Relaxed structures from a DFT study of F at the coincidence interface of Rh(111) with two sheets of graphene

They can include metastable forms and reference structures, such as a clean host or a free molecule. Learned potentials proposed many of the starting structures, and made any amorphous part.

A slab (C64FRh91), relaxed in r2SCAN+rVV10 with the first 45 atoms held:
156
Lattice="9.3746 2.3196 0 -6.6962 6.9589 0 0 0 32.23" pbc="T T F"
C -3.356 3.497 9.67
C 5.347 3.485 9.67
C 4 3.873 9.671
C 6.356 4.457 9.671
C 3.663 5.233 9.67
C 4.673 6.205 9.671
C 5.68 2.144 9.925
C 3.005 2.914 9.928
C 7.684 4.075 9.928
C -2.361 4.456 9.925
C 2.336 5.615 9.925
C 4.34 7.546 9.928
C 4.676 1.186 10.109
C 3.344 1.572 10.128
C 7.012 1.767 10.12
C -0.698 2.72 10.128
C 8.012 2.727 10.109
C 1.674 3.304 10.109
C -1.03 4.066 10.109
C 1.343 4.65 10.12
C -2.7 5.798 10.12
C -4.032 6.185 10.109
C 2.008 6.963 10.109
C 3.008 7.923 10.128
C 2.346 0.584 10.385
C 0.992 0.979 10.434
C 0.657 2.349 10.385
C 9.347 2.323 10.385
C -0.012 5.023 10.369
C -0.347 6.391 10.406
C -1.7 6.785 10.369
C 0.67 7.366 10.369
Rh 0.968 2.531 12.643
Rh 9.034 2.502 12.643
Rh -0.329 4.842 12.638
Rh -4.348 7.182 12.643
Rh -1.699 7.15 12.638
Rh 0.985 7.182 12.638
Rh -1.703 2.513 12.715
Rh 3.668 2.546 12.715
Rh 6.334 2.536 12.712
Rh -3.027 4.827 12.712
Rh 5.01 4.845 12.739
Rh 2.348 4.853 12.712
Rh 3.69 7.157 12.715
F -0.392 6.384 4.618
C -0.394 6.384 6.151
C -1.408 5.408 6.493
C 0.957 5.994 6.498
C -0.732 7.749 6.496
C 4.634 1.164 6.583
C 6.965 1.741 6.579
C 4.294 2.518 6.62
C -2.069 3.098 6.611
C 6.635 3.097 6.613
C 5.297 3.484 6.586
C 0.276 3.675 6.604
C -1.067 4.069 6.577
C 7.641 4.064 6.64
C 2.619 4.259 6.622
C 1.28 4.651 6.585
C -3.742 4.836 6.614
C 4.962 4.837 6.574
C 3.623 5.224 6.589
C -2.733 5.8 6.579
C 5.967 5.803 6.582
C 3.288 6.576 6.618
C 1.946 6.958 6.582
C -3.075 7.157 6.605
C 4.293 7.544 6.645
C 1.616 8.318 6.601
C 2.29 0.583 6.677
C -0.397 1.358 6.678
C 1.951 1.939 6.685
C 0.609 2.33 6.675
C 9.311 2.32 6.673
C 2.954 2.904 6.651
C -5.416 6.574 6.681
Rh 5.012 1.739 14.849
Rh -1.675 4.08 14.849
Rh 0.987 4.059 14.84
Rh -3.033 6.403 14.84
Rh -0.346 6.392 14.84
Rh 2.319 6.397 14.849
Rh 1.006 8.713 14.84
Rh -0.337 1.749 14.86
Rh 2.325 1.746 14.859
Rh 3.661 4.064 14.858
Rh 6.362 4.068 14.858
Rh -5.705 6.401 14.859
Rh 5.008 6.404 14.858
Rh 0.992 0.98 17.025
Rh 3.676 0.979 17.02
Rh -3.028 3.3 17.02
Rh -0.35 3.305 17.02
Rh 2.332 3.3 17.023
Rh 5.011 3.301 17.021
Rh 7.687 3.3 17.023
Rh -4.365 5.617 17.023
Rh -1.687 5.619 17.014
Rh 0.992 5.618 17.014
Rh 3.671 5.617 17.02
Rh -0.347 7.939 17.014
Rh 2.327 7.934 17.02
Rh -1.684 2.524 19.218
Rh 0.991 2.525 19.221
Rh 3.668 2.526 19.218
Rh 6.352 2.523 19.214
Rh 9.031 2.527 19.221
Rh -0.348 4.845 19.213
Rh 2.328 4.846 19.214
Rh 5.01 4.846 19.211
Rh -3.023 4.85 19.214
Rh -4.365 7.168 19.221
Rh -1.686 7.167 19.213
Rh 0.994 7.165 19.213
Rh 3.672 7.169 19.218
Rh -0.347 1.754 21.417
Rh 2.334 1.755 21.417
Rh 5.012 1.754 21.412
Rh -1.685 4.073 21.412
Rh 0.994 4.075 21.413
Rh 3.673 4.074 21.412
Rh 6.35 4.073 21.412
Rh -5.702 6.392 21.417
Rh -3.022 6.392 21.413
Rh -0.345 6.393 21.411
Rh 2.333 6.393 21.413
Rh 5.012 6.392 21.412
Rh 0.993 8.711 21.413
Rh 0.994 0.981 23.585
Rh 3.673 0.981 23.585
Rh -3.024 3.301 23.583
Rh -0.346 3.302 23.585
Rh 2.333 3.301 23.585
Rh 5.011 3.3 23.583
Rh 7.689 3.3 23.585
Rh -4.363 5.62 23.585
Rh -1.684 5.62 23.586
Rh 0.993 5.621 23.586
Rh 3.672 5.621 23.583
Rh -0.346 7.939 23.586
Rh 2.332 7.939 23.585
Rh -1.687 2.528 25.734
Rh 0.993 2.529 25.734
Rh 3.671 2.529 25.734
Rh 6.348 2.529 25.734
Rh 9.028 2.529 25.734
Rh -3.025 4.848 25.734
Rh -0.347 4.848 25.734
Rh 2.332 4.849 25.733
Rh 5.01 4.848 25.733
Rh -4.365 7.168 25.734
Rh -1.687 7.168 25.735
Rh 0.993 7.168 25.734
Rh 3.672 7.168 25.734
